Relaxed structures: P-6m2 TaN(10-10) on Fd-3m PrMg2(111)

15 cells of TaN(10-10) on 4 of PrMg2(111), with [4-84-3] along [10-1]; the film is strained by +3.8% and −0.5% in the plane and −0.4% along its normal. The learned potential PET-MAD placed the film on the substrate, for up to three pairs of terminations. DFT then relaxed up to 6 Å on each side of the interface, with the rest of the substrate held and the rest of the film rigid, and the same atoms of each slab alone.

The interface (48 Mg, 75 N, 24 Pr and 75 Ta atoms), relaxed in r2SCAN+rVV10:
222
Lattice="12.2881 0 0 -6.1441 10.6418 0 0 0 40.32" pbc="T T F"
Mg 1.529 0.885 7.404
Mg 4.587 0.884 7.402
Mg 7.673 0.885 7.404
Mg 10.731 0.884 7.402
Mg 3.059 3.533 7.407
Mg 9.204 3.533 7.407
Mg -1.543 6.206 7.404
Mg 1.515 6.205 7.402
Mg 4.601 6.206 7.404
Mg 7.659 6.205 7.402
Mg -0.012 8.854 7.407
Mg 6.132 8.854 7.407
Pr -0.014 3.541 9.215
Pr 6.13 3.541 9.215
Pr -3.086 8.862 9.215
Pr 3.058 8.862 9.215
Mg 3.067 1.768 9.869
Mg 9.211 1.768 9.869
Mg -0.005 7.089 9.869
Mg 6.139 7.089 9.869
Pr 6.138 0.003 10.416
Pr 12.282 0.003 10.416
Pr 3.066 5.324 10.416
Pr 9.21 5.324 10.416
Mg 3.072 0 12.359
Mg 9.216 0 12.359
Mg -1.536 2.66 12.359
Mg 1.536 2.66 12.359
Mg 4.608 2.66 12.359
Mg 7.68 2.66 12.359
Mg 0 5.321 12.359
Mg 6.144 5.321 12.359
Mg -4.608 7.981 12.359
Mg -1.536 7.981 12.359
Mg 1.536 7.981 12.359
Mg 4.608 7.981 12.359
Pr 0 0 14.24
Pr 6.144 0 14.24
Pr -3.072 5.321 14.24
Pr 3.072 5.321 14.24
Mg 0 3.547 14.867
Mg 6.144 3.547 14.867
Mg -3.072 8.868 14.867
Mg 3.072 8.868 14.867
Pr 9.201 1.744 15.603
Pr 3.06 1.786 15.584
Pr 0.01 7.083 15.565
Pr 6.118 7.106 15.562
Mg -1.637 4.418 17.32
Mg -3.099 7.013 17.27
Mg 3.071 7.004 17.263
Mg -1.477 9.785 17.337
Mg 1.518 9.785 17.311
Mg 4.708 9.785 17.301
Mg 6.115 1.736 17.363
Mg 0.032 1.757 17.396
Mg 4.562 4.4 17.405
Mg 7.639 4.426 17.367
Mg 1.539 4.457 17.358
Mg -4.58 9.776 17.383
Pr 3.199 1.758 19.746
Pr 6.046 7.215 19.712
Pr 9.477 1.454 19.782
Pr -0.131 7.19 19.753
Pr 3.146 8.754 19.917
Pr -0.118 3.651 20.036
Pr -2.943 8.721 20.012
Pr 6.096 3.498 20.141
Mg 8.856 5.252 20.07
Mg 2.961 5.415 20.078
Mg -5.924 10.61 20.096
Mg 0.337 10.581 20.096
N 7.208 1.41 22.049
N 0.256 9.152 22.036
N 10.036 0.688 22.121
N 4.348 2.09 22.071
N 1.478 2.78 22.069
N -1.37 3.489 22.146
N 8.062 4.221 22.075
N 5.238 4.907 22.14
N 2.358 5.614 22.138
N -0.491 6.328 22.115
N -3.396 7.065 22.073
N 5.997 7.732 22.125
N -2.641 9.903 22.129
N 3.133 8.48 22.213
N -5.507 10.589 22.164
Ta 5.337 0.321 22.807
Ta -0.372 1.715 22.834
Ta 3.355 3.848 22.816
Ta -2.347 5.277 22.83
Ta 7.044 5.97 22.828
Ta 4.177 6.685 22.831
Ta 1.32 7.403 22.84
Ta -1.557 8.106 22.84
Ta -4.482 8.817 22.842
Ta 4.964 9.532 22.83
Ta 2.087 10.263 22.824
Ta 2.47 1.012 22.862
Ta 9.049 2.454 22.869
Ta 0.518 4.571 22.899
Ta 6.215 3.145 22.96
N 11.51 0.303 24.537
N 8.652 1.019 24.536
N 5.775 1.701 24.543
N 2.924 2.431 24.526
N 0.064 3.141 24.541
N 9.491 3.866 24.534
N 3.761 5.272 24.538
N 0.899 5.99 24.544
N -1.977 6.692 24.527
N 7.44 7.399 24.531
N 4.572 8.111 24.535
N 1.692 8.828 24.533
N -1.169 9.531 24.521
N -4.047 10.234 24.54
N 6.633 4.583 24.562
Ta 3.95 0.657 25.372
Ta 1.08 1.37 25.38
Ta 10.507 2.082 25.381
Ta 7.646 2.79 25.398
Ta 4.762 3.5 25.392
Ta 1.915 4.206 25.382
Ta -0.96 4.92 25.383
Ta 8.461 5.632 25.374
Ta 5.595 6.338 25.378
Ta 2.731 7.048 25.376
Ta -0.139 7.759 25.375
Ta -3.012 8.464 25.375
Ta 6.404 9.173 25.375
Ta 3.539 9.887 25.374
Ta 0.671 10.592 25.369
N 10.098 0.661 27.06
N 7.231 1.371 27.06
N 4.364 2.08 27.06
N 1.496 2.789 27.06
N -1.371 3.499 27.06
N 8.05 4.208 27.06
N 5.183 4.918 27.06
N 2.316 5.627 27.06
N -0.552 6.337 27.06
N -3.419 7.046 27.06
N 6.002 7.756 27.06
N 3.135 8.465 27.06
N 0.268 9.175 27.06
N -2.6 9.884 27.06
N -5.467 10.593 27.06
Ta 5.385 0.306 27.904
Ta 2.518 1.016 27.904
Ta -0.35 1.725 27.904
Ta 9.071 2.435 27.904
Ta 6.204 3.144 27.904
Ta 3.337 3.854 27.904
Ta 0.47 4.563 27.904
Ta -2.398 5.272 27.904
Ta 7.023 5.982 27.904
Ta 4.156 6.691 27.904
Ta 1.289 7.401 27.904
Ta -1.579 8.11 27.904
Ta -4.446 8.82 27.904
Ta 4.975 9.529 27.904
Ta 2.108 10.239 27.904
N 11.528 0.305 29.577
N 8.661 1.014 29.577
N 5.794 1.724 29.577
N 2.927 2.433 29.577
N 0.059 3.143 29.577
N 9.48 3.852 29.577
N 6.613 4.562 29.577
N 3.746 5.271 29.577
N 0.879 5.981 29.577
N -1.988 6.69 29.577
N 7.432 7.399 29.577
N 4.565 8.109 29.577
N 1.698 8.818 29.577
N -1.169 9.528 29.577
N -4.037 10.237 29.577
Ta 3.951 0.66 30.428
Ta 1.084 1.37 30.428
Ta 10.505 2.079 30.428
Ta 7.638 2.789 30.428
Ta 4.771 3.498 30.428
Ta 1.904 4.208 30.428
Ta -0.964 4.917 30.428
Ta 8.457 5.627 30.428
Ta 5.59 6.336 30.428
Ta 2.723 7.046 30.428
Ta -0.145 7.755 30.428
Ta -3.012 8.464 30.428
Ta 6.409 9.174 30.428
Ta 3.542 9.883 30.428
Ta 0.675 10.593 30.428
N 10.095 0.661 32.109
N 7.228 1.371 32.109
N 4.361 2.08 32.109
N 1.494 2.79 32.109
N -1.373 3.499 32.109
N 8.047 4.208 32.109
N 5.18 4.918 32.109
N 2.313 5.627 32.109
N -0.554 6.337 32.109
N -3.421 7.046 32.109
N 5.999 7.756 32.109
N 3.132 8.465 32.109
N 0.265 9.175 32.109
N -2.602 9.884 32.109
N -5.47 10.594 32.109
Ta 5.386 0.307 32.905
Ta 2.519 1.017 32.905
Ta -0.348 1.726 32.905
Ta 9.073 2.436 32.905
Ta 6.206 3.145 32.905
Ta 3.338 3.855 32.905
Ta 0.471 4.564 32.905
Ta -2.396 5.274 32.905
Ta 7.025 5.983 32.905
Ta 4.157 6.693 32.905
Ta 1.29 7.402 32.905
Ta -1.577 8.111 32.905
Ta -4.444 8.821 32.905
Ta 4.977 9.53 32.905
Ta 2.11 10.24 32.905

The strained slab of P-6m2 TaN(10-10) alone (75 N and 75 Ta atoms), relaxed in r2SCAN+rVV10:
150
Lattice="12.2881 0 0 -6.1441 10.6418 0 0 0 24" pbc="T T F"
N 10.104 0.617 6.658
N 7.237 1.327 6.659
N 4.37 2.036 6.659
N 1.502 2.746 6.658
N -1.365 3.455 6.659
N 8.056 4.165 6.658
N 5.189 4.874 6.659
N 2.321 5.583 6.659
N -0.546 6.293 6.658
N -3.413 7.002 6.658
N 6.008 7.712 6.659
N 3.141 8.421 6.658
N 0.274 9.131 6.658
N -2.594 9.84 6.659
N -5.461 10.55 6.658
Ta 5.395 0.264 7.247
Ta 2.527 0.974 7.246
Ta -0.34 1.683 7.246
Ta 9.081 2.393 7.246
Ta 6.214 3.102 7.247
Ta 3.346 3.812 7.246
Ta 0.479 4.521 7.246
Ta -2.388 5.23 7.246
Ta 7.033 5.94 7.247
Ta 4.166 6.649 7.246
Ta 1.298 7.359 7.247
Ta -1.569 8.068 7.247
Ta -4.436 8.778 7.246
Ta 4.985 9.487 7.247
Ta 2.118 10.197 7.246
N 11.538 0.262 9.004
N 8.671 0.971 9.004
N 5.803 1.681 9.004
N 2.936 2.39 9.004
N 0.069 3.1 9.004
N 9.49 3.809 9.004
N 6.623 4.519 9.004
N 3.755 5.228 9.004
N 0.888 5.938 9.004
N -1.979 6.647 9.004
N 7.442 7.356 9.004
N 4.575 8.066 9.004
N 1.707 8.775 9.004
N -1.16 9.485 9.005
N -4.027 10.194 9.004
Ta 3.961 0.617 9.83
Ta 1.093 1.326 9.83
Ta 10.514 2.036 9.83
Ta 7.647 2.745 9.83
Ta 4.78 3.455 9.83
Ta 1.912 4.164 9.83
Ta -0.955 4.873 9.83
Ta 8.466 5.583 9.83
Ta 5.599 6.292 9.83
Ta 2.732 7.002 9.83
Ta -0.135 7.711 9.83
Ta -3.003 8.421 9.83
Ta 6.418 9.13 9.83
Ta 3.551 9.84 9.83
Ta 0.684 10.549 9.83
N 10.105 0.617 11.517
N 7.238 1.326 11.517
N 4.37 2.036 11.517
N 1.503 2.745 11.517
N -1.364 3.455 11.517
N 8.057 4.164 11.517
N 5.19 4.874 11.517
N 2.322 5.583 11.517
N -0.545 6.293 11.517
N -3.412 7.002 11.517
N 6.009 7.712 11.517
N 3.142 8.421 11.517
N 0.274 9.13 11.517
N -2.593 9.84 11.517
N -5.46 10.549 11.517
Ta 5.391 0.262 12.361
Ta 2.524 0.972 12.361
Ta -0.343 1.681 12.361
Ta 9.078 2.391 12.361
Ta 6.211 3.1 12.361
Ta 3.343 3.809 12.361
Ta 0.476 4.519 12.361
Ta -2.391 5.228 12.361
Ta 7.03 5.938 12.361
Ta 4.163 6.647 12.361
Ta 1.295 7.357 12.361
Ta -1.572 8.066 12.361
Ta -4.439 8.776 12.361
Ta 4.982 9.485 12.361
Ta 2.115 10.195 12.361
N 11.535 0.261 14.035
N 8.668 0.97 14.035
N 5.801 1.68 14.035
N 2.934 2.389 14.035
N 0.066 3.099 14.035
N 9.487 3.808 14.035
N 6.62 4.518 14.035
N 3.753 5.227 14.035
N 0.886 5.936 14.035
N -1.982 6.646 14.035
N 7.439 7.355 14.035
N 4.572 8.065 14.035
N 1.705 8.774 14.035
N -1.163 9.484 14.035
N -4.03 10.193 14.035
Ta 3.958 0.616 14.885
Ta 1.091 1.326 14.885
Ta 10.512 2.035 14.885
Ta 7.645 2.745 14.885
Ta 4.778 3.454 14.885
Ta 1.91 4.164 14.885
Ta -0.957 4.873 14.885
Ta 8.464 5.583 14.885
Ta 5.597 6.292 14.885
Ta 2.729 7.002 14.885
Ta -0.138 7.711 14.885
Ta -3.005 8.42 14.885
Ta 6.416 9.13 14.885
Ta 3.549 9.839 14.885
Ta 0.681 10.549 14.885
N 10.102 0.617 16.566
N 7.235 1.327 16.566
N 4.368 2.036 16.566
N 1.5 2.746 16.566
N -1.367 3.455 16.566
N 8.054 4.164 16.566
N 5.187 4.874 16.566
N 2.32 5.583 16.566
N -0.547 6.293 16.566
N -3.415 7.002 16.566
N 6.006 7.712 16.566
N 3.139 8.421 16.566
N 0.272 9.131 16.566
N -2.595 9.84 16.566
N -5.463 10.55 16.566
Ta 5.393 0.263 17.362
Ta 2.526 0.973 17.362
Ta -0.341 1.682 17.362
Ta 9.08 2.392 17.362
Ta 6.212 3.101 17.362
Ta 3.345 3.811 17.362
Ta 0.478 4.52 17.362
Ta -2.389 5.23 17.362
Ta 7.032 5.939 17.362
Ta 4.164 6.649 17.362
Ta 1.297 7.358 17.362
Ta -1.57 8.067 17.362
Ta -4.437 8.777 17.362
Ta 4.984 9.486 17.362
Ta 2.116 10.196 17.362

The interface (48 Mg, 75 N, 24 Pr and 75 Ta atoms), relaxed in r2SCAN+rVV10:
222
Lattice="12.2881 0 0 -6.1441 10.6418 0 0 0 40.32" pbc="T T F"
Pr 3.063 1.764 7.389
Pr 9.207 1.764 7.389
Pr -0.009 7.085 7.389
Pr 6.135 7.085 7.389
Mg 3.065 5.316 7.724
Mg 9.209 5.316 7.724
Mg -0.007 10.637 7.724
Mg 6.137 10.637 7.724
Pr 0.002 3.548 8.492
Pr 6.146 3.548 8.492
Pr -3.07 8.869 8.492
Pr 3.074 8.869 8.492
Mg 1.535 0.886 10.339
Mg 4.605 0.883 10.345
Mg 7.679 0.886 10.339
Mg 10.749 0.883 10.345
Mg 3.073 3.546 10.339
Mg 9.217 3.546 10.339
Mg -1.537 6.207 10.339
Mg 1.533 6.204 10.345
Mg 4.607 6.207 10.339
Mg 7.678 6.204 10.345
Mg 0.001 8.867 10.339
Mg 6.145 8.867 10.339
Pr 0 3.547 12.237
Pr 6.144 3.547 12.237
Pr -3.072 8.868 12.237
Pr 3.072 8.868 12.237
Mg 3.072 1.774 12.864
Mg 9.216 1.774 12.864
Mg 0 7.095 12.864
Mg 6.144 7.095 12.864
Pr 0 0 13.491
Pr 6.144 0 13.491
Pr -3.072 5.321 13.491
Pr 3.072 5.321 13.491
Mg 3.072 0 15.372
Mg 9.216 0 15.372
Mg -1.536 2.66 15.372
Mg 1.536 2.66 15.372
Mg 4.608 2.66 15.372
Mg 7.68 2.66 15.372
Mg 0 5.321 15.372
Mg 6.144 5.321 15.372
Mg -4.608 7.981 15.372
Mg -1.536 7.981 15.372
Mg 1.536 7.981 15.372
Mg 4.608 7.981 15.372
Pr 0.174 0.084 17.322
Pr 9.11 5.243 17.364
Pr 3 5.402 17.362
Pr 0.051 10.553 17.368
Mg 5.969 3.452 17.855
Mg -0.067 3.643 17.886
Mg -3.011 8.754 17.889
Mg 3.209 8.961 17.871
Pr 0.098 7.138 18.177
Pr 9.146 1.836 18.356
Pr 6.122 7.064 18.376
Pr 3.037 1.786 18.734
Mg 4.982 9.967 20.234
Mg 5.961 1.478 20.267
Mg 0.089 1.999 20.266
Mg 7.28 4.246 20.256
Mg 4.255 4.46 20.264
Mg 1.277 4.904 20.268
Mg -1.254 9.293 20.263
Mg -4.354 9.743 20.26
Mg -2.014 4.318 20.394
Mg -3.457 6.782 20.365
Mg 3.382 7.392 20.366
Mg 1.953 9.917 20.365
N 8.732 0.311 22.222
N 9.64 3.219 22.223
N 6.755 3.901 22.246
N -1.893 5.999 22.195
N 7.606 6.745 22.22
N 4.629 7.41 22.219
N 1.839 8.157 22.198
N 5.92 1.063 22.291
N 3.047 1.763 22.275
N 0.171 2.45 22.285
N 3.878 4.595 22.292
N 1.009 5.295 22.278
N -1.061 8.87 22.276
N -3.937 9.572 22.284
N 5.483 10.267 22.252
Ta 10.617 1.407 22.941
Ta 7.764 2.115 22.944
Ta 5.711 5.673 22.931
Ta -0.025 7.082 22.933
Ta 6.522 8.493 22.927
Ta 4.049 0.016 22.959
Ta 1.207 0.701 22.971
Ta 4.884 2.823 22.962
Ta 2.043 3.507 22.961
Ta -0.816 4.241 22.991
Ta 8.596 4.96 22.976
Ta 2.832 6.353 22.995
Ta -2.884 7.813 22.989
Ta 3.639 9.204 22.957
Ta 0.765 9.921 22.993
N 8.17 3.531 24.648
N 5.309 4.247 24.65
N -0.431 5.672 24.647
N 6.117 7.082 24.628
N 0.379 8.493 24.648
N 4.065 10.632 24.645
N 7.349 0.704 24.656
N 4.482 1.41 24.659
N 1.61 2.112 24.659
N -1.257 2.819 24.655
N 2.433 4.947 24.666
N -3.296 6.379 24.657
N 3.246 7.789 24.656
N -2.486 9.218 24.663
N -5.362 9.917 24.651
Ta 2.634 0.343 25.499
Ta -0.237 1.049 25.494
Ta 9.19 1.761 25.489
Ta 6.327 2.474 25.494
Ta 3.458 3.18 25.498
Ta 0.591 3.887 25.502
Ta -2.279 4.6 25.501
Ta 7.139 5.311 25.489
Ta 4.281 6.016 25.493
Ta 1.405 6.727 25.495
Ta -1.458 7.438 25.494
Ta -4.333 8.149 25.492
Ta 5.095 8.855 25.487
Ta 2.228 9.565 25.498
Ta -0.643 10.278 25.502
N 8.781 0.343 27.176
N 5.914 1.052 27.176
N 3.047 1.762 27.176
N 0.18 2.471 27.176
N 9.601 3.18 27.176
N 6.733 3.89 27.176
N 3.866 4.599 27.176
N 0.999 5.309 27.176
N -1.868 6.018 27.176
N 7.553 6.728 27.176
N 4.685 7.437 27.176
N 1.818 8.147 27.176
N -1.049 8.856 27.176
N -3.916 9.566 27.176
N 5.505 10.275 27.176
Ta 1.201 0.697 28.02
Ta 10.622 1.407 28.02
Ta 7.754 2.116 28.02
Ta 4.887 2.826 28.02
Ta 2.02 3.535 28.02
Ta -0.847 4.245 28.02
Ta 8.574 4.954 28.02
Ta 5.706 5.663 28.02
Ta 2.839 6.373 28.02
Ta -0.028 7.082 28.02
Ta -2.895 7.792 28.02
Ta 6.526 8.501 28.02
Ta 3.658 9.211 28.02
Ta 0.791 9.92 28.02
Ta -2.076 10.63 28.02
N 7.344 0.696 29.694
N 4.477 1.405 29.694
N 1.61 2.115 29.694
N -1.257 2.824 29.694
N 8.164 3.534 29.694
N 5.296 4.243 29.694
N 2.429 4.953 29.694
N -0.438 5.662 29.694
N -3.305 6.372 29.694
N 6.116 7.081 29.694
N 3.248 7.79 29.694
N 0.381 8.5 29.694
N -2.486 9.209 29.694
N -5.353 9.919 29.694
N 4.068 10.628 29.694
Ta 2.635 0.342 30.544
Ta -0.232 1.052 30.544
Ta 9.188 1.761 30.544
Ta 6.321 2.47 30.544
Ta 3.454 3.18 30.544
Ta 0.587 3.889 30.544
Ta -2.28 4.599 30.544
Ta 7.14 5.308 30.544
Ta 4.273 6.018 30.544
Ta 1.406 6.727 30.544
Ta -1.461 7.437 30.544
Ta -4.329 8.146 30.544
Ta 5.092 8.856 30.544
Ta 2.225 9.565 30.544
Ta -0.642 10.274 30.544
N 8.779 0.343 32.225
N 5.911 1.052 32.225
N 3.044 1.762 32.225
N 0.177 2.471 32.225
N 9.598 3.181 32.225
N 6.731 3.89 32.225
N 3.863 4.599 32.225
N 0.996 5.309 32.225
N -1.871 6.018 32.225
N 7.55 6.728 32.225
N 4.683 7.437 32.225
N 1.815 8.147 32.225
N -1.052 8.856 32.225
N -3.919 9.566 32.225
N 5.502 10.275 32.225
Ta 1.202 0.699 33.021
Ta 10.623 1.408 33.021
Ta 7.756 2.118 33.021
Ta 4.889 2.827 33.021
Ta 2.022 3.536 33.021
Ta -0.846 4.246 33.021
Ta 8.575 4.955 33.021
Ta 5.708 5.665 33.021
Ta 2.841 6.374 33.021
Ta -0.026 7.084 33.021
Ta -2.894 7.793 33.021
Ta 6.527 8.502 33.021
Ta 3.66 9.212 33.021
Ta 0.793 9.921 33.021
Ta -2.075 10.631 33.021
